Relaxed structures: In0.25Ga0.75As/In0.375Ga0.625As on In0.375Al0.625As(001)

Each layer is strained to the substrate's lattice, and an alloy is one quasirandom cell.

Bulk In0.25Ga0.75As, strained in its (001) plane (16 As, 12 Ga and 4 In atoms), relaxed in r2SCAN+rVV10:
32
Lattice="8.235 0 0 0 8.235 0 0 0 11.4068" pbc="T T T"
Ga 4.165 4.132 0.687
Ga 8.181 4.135 0.678
Ga 4.177 8.219 0.694
In 8.183 8.214 0.688
As 2.158 0 2.048
As 2.053 4.118 1.963
As 6.174 4.134 2.165
As 6.087 8.226 2.249
In 2.072 2.081 3.586
Ga 6.157 2.077 3.602
In 2.073 6.155 3.585
Ga 6.159 6.163 3.596
As 8.131 6.176 5.048
As 4.205 2.07 5.097
As 8.144 2.059 5.071
As 4.22 6.164 5.074
Ga 4.164 4.132 6.443
Ga 8.181 4.132 6.438
Ga 4.166 8.219 6.448
Ga 8.184 8.22 6.442
As 2.067 4.206 7.735
As 2.057 8.145 7.762
As 6.176 0.001 7.893
As 6.16 4.117 7.868
In 2.08 2.073 9.243
Ga 2.078 6.158 9.23
Ga 6.165 6.161 9.248
Ga 6.161 2.075 9.254
As 8.228 6.085 10.586
As 8.133 2.15 10.669
As 4.136 6.176 10.668
As 4.226 2.056 10.75

A superlattice of the two layers (48 As, 32 Ga and 16 In atoms), relaxed in r2SCAN:
96
Lattice="8.235 0 0 0 8.235 0 0 0 34.5383" pbc="T T T"
Ga 4.156 4.15 0.707
Ga 8.193 4.161 0.66
Ga 4.167 8.188 0.685
In 8.194 8.188 0.653
As 2.045 4.149 1.971
As 2.152 8.206 2.04
As 6.184 4.137 2.147
As 6.095 8.219 2.215
In 2.069 2.078 3.546
Ga 6.164 2.073 3.573
In 2.071 6.158 3.606
Ga 6.165 6.164 3.574
As 8.148 2.057 5.042
As 8.123 6.178 5.04
As 4.204 2.068 5.061
As 4.232 6.165 5.059
Ga 4.167 4.127 6.416
Ga 8.181 4.128 6.414
Ga 4.169 8.223 6.42
Ga 8.184 8.224 6.416
As 2.068 4.203 7.708
As 2.057 8.146 7.727
As 6.163 4.114 7.841
As 6.179 0.003 7.859
In 2.078 2.068 9.211
Ga 6.165 2.07 9.215
Ga 2.075 6.162 9.194
Ga 6.167 6.165 9.212
As 8.13 2.143 10.634
As 8.227 6.09 10.556
As 4.136 6.184 10.623
As 4.229 2.045 10.699
Ga 4.164 4.127 12.017
Ga 8.176 4.13 12.04
Ga 4.178 8.222 12.067
In 8.18 8.217 12.075
As 2.066 4.101 13.294
As 2.162 0.016 13.425
As 6.148 4.13 13.505
As 6.079 8.229 13.635
In 2.091 6.134 14.903
In 2.092 2.103 14.963
Ga 6.13 2.1 14.972
Ga 6.131 6.14 14.951
As 8.144 6.098 16.326
As 8.134 2.152 16.398
As 4.198 6.153 16.44
As 4.206 2.071 16.515
Ga 8.19 4.164 17.807
Ga 4.158 8.188 17.837
Ga 4.151 4.151 17.854
In 8.201 8.207 17.857
As 2.047 4.207 19.159
As 6.18 4.208 19.242
As 2.173 8.137 19.272
As 6.064 8.137 19.353
In 2.096 2.092 20.704
Ga 2.091 6.133 20.698
In 6.136 2.092 20.763
Ga 6.14 6.134 20.752
As 0.01 6.171 22.056
As 0.015 2.049 22.236
As 4.103 6.067 22.174
As 4.098 2.166 22.355
In 0.006 4.157 23.731
Ga 4.11 4.159 23.74
In 0.006 8.182 23.735
In 4.109 8.193 23.736
As 2.162 4.138 25.223
As 6.073 4.138 25.213
As 2.057 8.231 25.335
As 6.176 8.231 25.324
Ga 2.093 2.1 26.642
Ga 6.141 2.099 26.641
Ga 2.092 6.152 26.631
Ga 6.142 6.152 26.631
As 0.003 6.076 27.925
As 0.003 2.174 27.977
As 4.114 6.184 28.031
As 4.114 2.055 28.084
Ga 0.006 4.16 29.426
Ga 4.111 4.153 29.412
In 0.011 8.212 29.418
Ga 4.112 8.198 29.455
As 2.078 4.203 30.804
As 6.16 4.207 30.769
As 2.149 8.143 30.923
As 6.091 8.14 30.887
In 6.139 2.095 32.295
Ga 2.1 6.131 32.335
Ga 6.141 6.132 32.289
In 2.106 2.094 32.354
As 8.213 6.077 33.643
As 8.213 2.159 33.827
As 4.15 6.149 33.772
As 4.152 2.064 33.955
